Relaxed structures: P63mc AlN(10-10) on Cmce KO(110)

2 cells of AlN(10-10) on 1 of KO(110), with [0001] along [1-10]; the film is strained by +3.5% and −3.5% in the plane and −0.1% along its normal. The learned potential PET-MAD placed the film on the substrate, for up to three pairs of terminations. DFT then relaxed up to 6 Å on each side of the interface, with the rest of the substrate held and the rest of the film rigid, and the same atoms of each slab alone.

The interface (28 Al, 16 K, 28 N and 16 O atoms), relaxed in r2SCAN+rVV10:
88
Lattice="4.8002 0 0 0 6.4235 0 0 0 50.4" pbc="T T F"
K 3.702 5.008 6.99
O 1.308 5.947 7.148
K 4.712 1.607 7.835
O 2.223 0.432 7.932
O 3.852 3.647 9.339
K 1.427 4.822 9.456
O 4.712 2.761 10.211
K 2.344 1.616 10.273
K 3.911 4.818 11.792
O 1.521 5.98 11.801
O 2.404 0.443 12.653
K 0.014 1.606 12.663
O 4.009 3.655 14.2
K 1.599 4.818 14.19
K 2.502 1.606 15.061
O 0.092 2.768 15.052
K 4.086 4.818 16.589
O 1.696 5.98 16.598
O 2.579 0.443 17.45
K 0.189 1.606 17.46
O 4.184 3.655 18.997
K 1.774 4.818 18.987
K 2.669 1.611 19.819
O 0.252 2.769 19.845
K 4.272 4.847 21.391
O 1.868 5.989 21.394
O 2.74 0.487 22.19
K 0.359 1.614 22.209
O 4.518 3.806 23.714
K 2.097 5.01 24.065
K 2.781 1.899 24.305
O 0.385 2.939 24.731
N 2.866 0.113 26.508
Al 4.695 3.292 26.473
N 2.876 3.314 26.583
Al 4.633 0.104 26.813
N 0.481 4.901 27.338
Al 2.372 4.898 27.345
N 0.479 1.713 27.384
Al 2.362 1.736 27.376
N 2.869 1.701 29.219
Al 4.746 1.721 29.211
N 2.868 4.924 29.202
Al 4.747 4.897 29.192
N 0.466 0.094 30.043
Al 2.355 0.097 30.063
N 0.475 3.314 30.059
Al 2.361 3.315 30.058
N 2.868 0.099 31.879
Al 4.752 0.099 31.868
N 2.868 3.311 31.879
Al 4.752 3.311 31.868
N 0.469 1.705 32.739
Al 2.352 1.705 32.749
N 0.469 4.917 32.739
Al 2.352 4.917 32.749
N 2.868 1.705 34.562
Al 4.752 1.705 34.552
N 2.868 4.917 34.562
Al 4.752 4.917 34.552
N 0.469 0.099 35.423
Al 2.352 0.1 35.433
N 0.469 3.311 35.423
Al 2.352 3.311 35.433
N 2.868 0.099 37.246
Al 4.752 0.099 37.236
N 2.868 3.311 37.246
Al 4.752 3.311 37.236
N 0.469 1.705 38.107
Al 2.352 1.705 38.117
N 0.469 4.917 38.107
Al 2.352 4.917 38.117
N 2.874 1.704 39.931
Al 4.764 1.706 39.927
N 2.874 4.916 39.931
Al 4.764 4.918 39.927
N 0.469 0.1 40.786
Al 2.344 0.099 40.757
N 0.469 3.312 40.786
Al 2.344 3.31 40.757
N 2.893 0.098 42.611
N 2.893 3.31 42.611
Al 4.778 0.099 42.672
Al 4.778 3.311 42.672
Al 2.246 1.704 43.235
Al 2.246 4.916 43.235
N 0.486 1.706 43.424
N 0.486 4.917 43.424

The strained slab of P63mc AlN(10-10) alone (28 Al and 28 N atoms), relaxed in r2SCAN+rVV10:
56
Lattice="4.8002 0 0 0 6.4235 0 0 0 30.24" pbc="T T F"
N 2.89 0.095 6.69
N 2.89 3.306 6.69
Al 4.65 0.095 6.876
Al 4.65 3.306 6.876
Al 2.381 1.701 7.437
Al 2.381 4.912 7.437
N 0.498 1.7 7.506
N 0.498 4.912 7.506
N 2.873 1.7 9.327
N 2.872 4.912 9.327
Al 4.746 1.701 9.351
Al 4.746 4.912 9.351
N 0.476 0.095 10.181
Al 2.366 0.095 10.18
N 0.477 3.307 10.181
Al 2.366 3.306 10.18
N 2.871 0.095 12.006
Al 4.755 0.095 11.996
N 2.871 3.307 12.006
Al 4.755 3.307 11.996
N 0.471 1.701 12.867
Al 2.355 1.701 12.877
N 0.471 4.913 12.867
Al 2.355 4.913 12.877
N 2.871 1.701 14.69
Al 4.755 1.701 14.68
N 2.871 4.912 14.69
Al 4.755 4.912 14.68
N 0.471 0.095 15.551
Al 2.355 0.095 15.561
N 0.471 3.307 15.551
Al 2.355 3.307 15.561
N 2.871 0.095 17.374
Al 4.755 0.095 17.364
N 2.871 3.307 17.374
Al 4.755 3.307 17.364
N 0.471 1.701 18.234
Al 2.355 1.701 18.245
N 0.471 4.913 18.234
Al 2.355 4.913 18.245
N 2.877 1.7 20.059
Al 4.767 1.701 20.055
N 2.877 4.911 20.059
Al 4.767 4.913 20.055
N 0.472 0.095 20.914
Al 2.347 0.094 20.885
N 0.472 3.307 20.914
Al 2.347 3.306 20.885
N 2.896 0.094 22.739
N 2.896 3.305 22.739
Al 4.781 0.095 22.8
Al 4.781 3.307 22.8
Al 2.249 1.7 23.362
Al 2.249 4.912 23.362
N 0.489 1.701 23.552
N 0.489 4.913 23.552
